Relaxed structures from a DFT study of these cases:
- interstitial Cl in Rh (Fm-3m)
- a neutral Rh vacancy in Rh (Fm-3m)
- Cl trapped at a vacancy in Rh (Fm-3m)
- Cl migration by the interstitial mechanism in Rh (Fm-3m)

They can include metastable forms, forms that only their symmetry keeps from distorting, and reference structures, such as a clean host or a free molecule. Many lattices were held, and may come from another functional. Learned potentials proposed many of the starting structures, and made any amorphous part.

A supercell (1 Cl and 108 Rh atoms), relaxed in r2SCAN:
109
Lattice="0 -11.4166 0 -11.4166 0 0 0 0 -11.4166" pbc="T T T"
Rh -3.806 -3.806 -11.415
Cl -9.51 -9.513 -9.512
Rh -7.346 -9.514 -9.513
Rh -3.805 -9.514 -9.514
Rh -0.259 -9.515 -9.514
Rh -5.671 -7.57 -9.514
Rh -1.938 -7.572 -9.514
Rh -9.513 -7.349 -9.513
Rh -7.57 -5.673 -9.514
Rh -3.805 -5.702 -9.514
Rh -0.041 -5.672 -9.514
Rh -9.514 -3.806 -9.514
Rh -5.702 -3.806 -9.514
Rh -1.909 -3.806 -9.514
Rh -7.571 -1.94 -9.514
Rh -3.805 -1.91 -9.514
Rh -0.041 -1.94 -9.514
Rh -9.514 -0.262 -9.514
Rh -5.671 -0.042 -9.514
Rh -1.938 -0.042 -9.514
Rh -5.671 -9.514 -7.569
Rh -1.938 -9.515 -7.571
Rh -7.583 -7.583 -7.583
Rh -3.805 -7.599 -7.599
Rh -0.028 -7.584 -7.584
Rh -9.513 -5.673 -7.57
Rh -5.696 -5.697 -7.603
Rh -1.914 -5.697 -7.604
Rh -7.599 -3.806 -7.599
Rh -3.805 -3.806 -7.614
Rh -0.013 -3.806 -7.599
Rh -9.514 -1.939 -7.571
Rh -5.696 -1.915 -7.604
Rh -1.914 -1.915 -7.604
Rh -7.583 -0.029 -7.583
Rh -3.805 -0.013 -7.598
Rh -0.028 -0.029 -7.582
Rh -9.514 -9.515 -7.348
Rh -7.57 -9.514 -5.672
Rh -3.805 -9.514 -5.702
Rh -0.041 -9.514 -5.671
Rh -9.513 -7.571 -5.672
Rh -5.696 -7.604 -5.696
Rh -1.914 -7.604 -5.697
Rh -7.603 -5.697 -5.696
Rh -3.805 -5.703 -5.702
Rh -0.007 -5.698 -5.698
Rh -9.514 -3.806 -5.702
Rh -5.702 -3.806 -5.702
Rh -1.908 -3.806 -5.702
Rh -7.604 -1.915 -5.697
Rh -3.805 -1.909 -5.702
Rh -0.007 -1.915 -5.697
Rh -9.513 -0.042 -5.671
Rh -5.697 -0.007 -5.698
Rh -1.914 -0.008 -5.697
Rh -3.806 -11.415 -3.806
Rh -9.513 -9.514 -3.805
Rh -5.702 -9.514 -3.805
Rh -1.909 -9.514 -3.805
Rh -7.599 -7.6 -3.805
Rh -3.805 -7.614 -3.805
Rh -0.013 -7.599 -3.805
Rh -9.514 -5.703 -3.806
Rh -5.702 -5.703 -3.805
Rh -1.908 -5.703 -3.806
Rh -11.415 -3.806 -3.806
Rh -7.613 -3.806 -3.805
Rh -3.805 -3.806 -3.805
Rh -9.514 -1.91 -3.805
Rh -5.702 -1.909 -3.806
Rh -1.909 -1.909 -3.805
Rh -7.598 -0.013 -3.806
Rh -0.013 -0.014 -3.806
Rh -7.571 -9.515 -1.938
Rh -3.805 -9.514 -1.91
Rh -0.041 -9.514 -1.939
Rh -9.514 -7.572 -1.939
Rh -5.696 -7.604 -1.914
Rh -1.914 -7.605 -1.914
Rh -7.604 -5.697 -1.914
Rh -3.805 -5.703 -1.908
Rh -0.007 -5.697 -1.915
Rh -9.514 -3.806 -1.91
Rh -5.702 -3.806 -1.908
Rh -1.908 -3.806 -1.909
Rh -7.604 -1.915 -1.915
Rh -3.805 -1.909 -1.909
Rh -0.007 -1.915 -1.914
Rh -9.513 -0.042 -1.939
Rh -5.696 -0.008 -1.915
Rh -1.914 -0.008 -1.914
Rh -9.514 -9.515 -0.261
Rh -5.671 -9.514 -0.042
Rh -1.938 -9.514 -0.041
Rh -7.583 -7.584 -0.028
Rh -3.805 -7.599 -0.013
Rh -0.028 -7.583 -0.028
Rh -9.513 -5.672 -0.041
Rh -5.697 -5.698 -0.007
Rh -1.914 -5.697 -0.007
Rh -7.598 -3.806 -0.013
Rh -0.013 -3.807 -0.013
Rh -9.513 -1.94 -0.041
Rh -5.697 -1.915 -0.007
Rh -1.914 -1.915 -0.008
Rh -7.582 -0.028 -0.028
Rh -3.805 -0.014 -0.013
Rh -0.028 -0.029 -0.029

A supercell (1 Cl and 107 Rh atoms), relaxed in r2SCAN:
108
Lattice="0 -11.4166 0 -11.4166 0 0 0 0 -11.4166" pbc="T T T"
Rh -11.391 -9.483 -9.48
Rh -7.612 -9.513 -9.512
Rh -3.822 -9.503 -9.502
Rh -9.508 -7.608 -9.511
Rh -5.709 -7.609 -9.512
Rh -1.906 -7.606 -9.508
Rh -7.609 -5.709 -9.509
Rh -3.807 -5.709 -9.514
Rh 0.001 -5.709 -9.513
Rh -9.509 -3.81 -9.511
Rh -5.709 -3.81 -9.512
Rh -1.907 -3.812 -9.509
Rh -11.392 -1.938 -9.481
Rh -7.612 -1.906 -9.512
Rh -3.822 -1.915 -9.502
Rh -9.491 -0.003 -9.499
Rh -5.713 -0.001 -9.514
Rh -1.945 -0.004 -9.465
Rh -9.509 -9.512 -7.607
Rh -5.709 -9.513 -7.608
Rh -1.907 -9.509 -7.605
Rh -7.608 -7.611 -7.609
Rh -3.809 -7.607 -7.606
Rh -0.002 -7.604 -7.603
Rh -9.51 -5.709 -7.608
Rh -5.71 -5.709 -7.609
Rh -1.905 -5.71 -7.611
Rh -7.608 -3.808 -7.61
Rh -3.809 -3.812 -7.606
Rh -0.002 -3.815 -7.603
Rh -9.509 -1.907 -7.607
Rh -5.709 -1.906 -7.608
Rh -1.907 -1.909 -7.605
Rh -11.404 -0.001 -7.623
Rh -7.605 -0.001 -7.603
Rh -3.812 -0.001 -7.606
Rh -7.61 -9.51 -5.708
Rh -3.806 -9.514 -5.708
Rh 0.001 -9.515 -5.708
Rh -9.51 -7.608 -5.708
Rh -5.709 -7.61 -5.708
Rh -1.904 -7.611 -5.708
Rh -7.612 -5.709 -5.709
Rh -3.81 -5.709 -5.708
Rh -0.003 -5.708 -5.709
Rh -9.509 -3.81 -5.709
Rh -5.71 -3.808 -5.709
Rh -1.905 -3.807 -5.708
Rh -11.415 -1.905 -5.709
Rh -7.609 -1.908 -5.709
Rh -3.807 -1.904 -5.708
Rh -9.515 -0.001 -5.708
Rh -5.722 0 -5.708
Rh -1.899 -0.001 -5.709
Rh -9.509 -9.512 -3.809
Rh -5.709 -9.514 -3.809
Rh -1.906 -9.509 -3.812
Rh -7.608 -7.611 -3.808
Rh -3.809 -7.607 -3.811
Rh -0.003 -7.604 -3.813
Rh -9.509 -5.71 -3.809
Rh -5.71 -5.709 -3.808
Rh -1.905 -5.71 -3.806
Rh -7.608 -3.808 -3.807
Rh -3.809 -3.812 -3.811
Rh -0.002 -3.815 -3.814
Rh -9.508 -1.908 -3.81
Rh -5.709 -1.905 -3.809
Rh -1.906 -1.909 -3.811
Rh -11.404 -0.002 -3.794
Rh -7.605 -0.001 -3.813
Rh -3.811 -0.001 -3.81
Rh -1.944 -0.004 -1.951
Rh -11.389 -9.483 -1.936
Rh -7.612 -9.513 -1.905
Rh -3.822 -9.503 -1.915
Rh -9.509 -7.608 -1.906
Rh -5.709 -7.609 -1.905
Rh -1.907 -7.606 -1.908
Rh -7.609 -5.709 -1.908
Rh -3.807 -5.709 -1.903
Rh 0.001 -5.709 -1.904
Rh -9.509 -3.811 -1.907
Rh -5.709 -3.81 -1.905
Rh -1.907 -3.812 -1.909
Rh -11.391 -1.938 -1.936
Rh -7.612 -1.906 -1.905
Rh -3.822 -1.915 -1.915
Rh -9.492 -0.004 -1.919
Rh -5.712 -0.001 -1.903
Cl -0.436 -11.391 0
Rh -9.487 -9.498 0
Rh -5.712 -9.516 0
Rh -1.949 -9.463 0
Rh -11.404 -7.623 0
Rh -7.605 -7.603 0
Rh -3.812 -7.607 0
Rh -9.515 -5.709 0
Rh -5.722 -5.707 0
Rh -1.899 -5.71 0
Rh -11.405 -3.794 -0.001
Rh -7.607 -3.813 0
Rh -3.812 -3.811 0
Rh -1.943 -1.954 0
Rh -9.494 -1.917 0.001
Rh -5.713 -1.904 0
Rh -7.635 -0.001 0
Rh -3.828 -0.002 0

A supercell (1 Cl and 107 Rh atoms), relaxed in r2SCAN:
108
Lattice="0 -11.4166 0 -11.4166 0 0 0 0 -11.4166" pbc="T T T"
Rh -7.605 -7.603 -11.415
Rh -5.715 -5.707 -11.414
Rh -7.605 -3.815 -11.414
Rh -3.813 -3.812 -11.415
Cl -0.208 -11.351 -11.072
Rh -11.401 -9.474 -9.475
Rh -7.61 -9.511 -9.511
Rh -3.819 -9.507 -9.507
Rh -9.51 -7.607 -9.511
Rh -5.708 -7.611 -9.513
Rh -1.909 -7.606 -9.51
Rh -7.612 -5.71 -9.51
Rh -3.805 -5.71 -9.514
Rh 0 -5.709 -9.517
Rh -9.511 -3.809 -9.512
Rh -5.709 -3.809 -9.511
Rh -1.907 -3.81 -9.511
Rh -11.403 -1.941 -9.482
Rh -7.61 -1.907 -9.512
Rh -3.818 -1.913 -9.507
Rh -9.47 -0.005 -9.484
Rh -5.711 -0.001 -9.516
Rh -1.968 -0.008 -9.454
Rh -9.505 -9.507 -7.6
Rh -5.71 -9.514 -7.609
Rh -1.914 -9.504 -7.596
Rh -7.608 -7.609 -7.609
Rh -3.812 -7.606 -7.607
Rh -0.001 -7.608 -7.607
Rh -9.515 -5.709 -7.609
Rh -5.71 -5.709 -7.608
Rh -1.903 -5.71 -7.611
Rh -7.608 -3.81 -7.609
Rh -3.811 -3.813 -7.607
Rh -0.002 -3.81 -7.607
Rh -9.506 -1.912 -7.6
Rh -5.71 -1.905 -7.608
Rh -1.914 -1.915 -7.596
Rh -11.409 -0.004 -7.601
Rh -7.607 -0.001 -7.604
Rh -3.817 -0.001 -7.601
Rh -7.61 -9.512 -5.707
Rh -3.809 -9.514 -5.708
Rh -0.001 -9.515 -5.706
Rh -9.513 -7.609 -5.709
Rh -5.71 -7.61 -5.708
Rh -1.905 -7.609 -5.709
Rh -7.612 -5.709 -5.709
Rh -3.809 -5.709 -5.708
Rh -0.003 -5.706 -5.698
Rh -9.512 -3.81 -5.708
Rh -5.71 -3.809 -5.708
Rh -1.906 -3.81 -5.709
Rh -7.61 -1.907 -5.707
Rh -3.81 -1.905 -5.708
Rh -0.001 -1.904 -5.706
Rh -9.515 -0.001 -5.706
Rh -5.72 0 -5.695
Rh -1.903 -0.001 -5.706
Rh -9.513 -9.512 -3.806
Rh -5.711 -9.511 -3.807
Rh -1.906 -9.512 -3.807
Rh -7.609 -7.61 -3.809
Rh -3.809 -7.61 -3.809
Rh -0.003 -7.604 -3.812
Rh -9.51 -5.709 -3.809
Rh -5.709 -5.709 -3.806
Rh -1.909 -5.709 -3.806
Rh -7.61 -3.808 -3.808
Rh -3.808 -3.809 -3.809
Rh -0.003 -3.814 -3.811
Rh -9.513 -1.906 -3.805
Rh -5.712 -1.909 -3.808
Rh -1.906 -1.907 -3.807
Rh -11.413 -0.002 -3.786
Rh -7.609 0 -3.808
Rh -3.816 -0.001 -3.812
Rh -11.406 -9.494 -1.933
Rh -7.611 -9.512 -1.906
Rh -3.814 -9.51 -1.911
Rh -9.509 -7.606 -1.909
Rh -5.709 -7.609 -1.906
Rh -1.907 -7.609 -1.908
Rh -7.608 -5.709 -1.908
Rh -3.809 -5.709 -1.904
Rh -0.001 -5.709 -1.903
Rh -9.511 -3.811 -1.907
Rh -5.71 -3.81 -1.907
Rh -1.906 -3.808 -1.906
Rh -11.407 -1.921 -1.926
Rh -7.611 -1.907 -1.906
Rh -3.815 -1.91 -1.911
Rh -9.504 -0.003 -1.916
Rh -5.711 -0.001 -1.903
Rh -1.93 -0.005 -1.943
Rh -9.482 -9.488 -0.02
Rh -5.711 -9.515 -0.001
Rh -1.937 -9.482 -0.025
Rh -11.412 -7.622 -0.01
Rh -3.811 -7.608 0.001
Rh -9.515 -5.709 -0.001
Rh -1.902 -5.709 -0.001
Rh -11.413 -3.792 -0.009
Rh -9.487 -1.929 -0.018
Rh -5.711 -1.905 -0.001
Rh -1.935 -1.938 -0.023
Rh -7.63 -0.002 -0.008
Rh -3.808 -0.004 -0.012
